Relaxed surfaces of ZrRuP (P-62m)

Miller indices refer to the conventional cell with roughly a = 6.5 Å, c = 3.8 Å. A slab's termination, or an adsorbate's site, needn't be the most stable one. Unless it was free, the lattice is the bulk crystal's, which may come from another functional.

A (21-31) slab (18 P, 18 Ru and 18 Zr atoms), relaxed in r2SCAN with the first 22 atoms held:
54
Lattice="7.4858 0 0 1.1085 9.9191 0 0 0 25.7641" pbc="T T F"
Zr 3.095 0.84 10.882
P 5.683 1.666 10.883
P 3.881 5.424 11.191
Ru 4.173 7.881 11.21
P 2.079 9.183 11.498
Ru 2.232 3.632 11.623
Ru 6.209 6.117 11.662
Zr 1.572 6.554 11.959
Zr 0.323 1.672 12.576
Zr 5.036 3.552 12.728
P 7.624 4.378 12.728
P 5.822 8.137 13.036
Ru 5.005 0.674 13.055
P 2.911 1.976 13.343
Ru 4.173 6.344 13.468
Ru 8.149 8.829 13.507
Zr 3.512 9.266 13.804
Zr 2.263 4.384 14.421
Zr 6.976 6.265 14.573
P 2.079 7.09 14.574
P 6.654 0.93 14.881
Ru 6.945 3.386 14.9
P 0.264 0.305 7.422
Ru 0.321 2.582 7.807
P 5.77 3.911 7.834
Ru 7.284 8.603 8.231
Ru 2.445 0.89 8.279
Zr 5.282 1.29 8.311
Zr 5.185 6.216 8.849
P 4.923 8.882 8.781
Zr 2.391 8.216 9.021
P 2.175 3.05 9.131
Ru 2.398 5.416 9.492
P 7.733 6.502 9.537
Ru 4.36 3.456 9.847
Ru 0.227 0.887 9.855
Zr 7.252 3.845 10.085
Zr 6.955 8.859 10.708
P 4.866 4.687 15.129
Ru 6.054 8.988 15.329
Ru 1.541 1.625 15.423
Zr 4.368 2.071 15.586
Zr 4.096 6.954 16.327
Zr 1.406 8.937 16.408
P 4.018 9.699 16.42
Ru 1.325 6.072 16.606
P 0.932 3.764 16.883
Ru 3.288 4.131 16.983
Ru 6.894 1.787 17.135
P 6.797 7.339 17.137
Zr 6.057 4.682 17.428
Zr 6.254 9.878 17.874
Zr 2.164 1.708 17.999
P 4.746 2.556 18.292
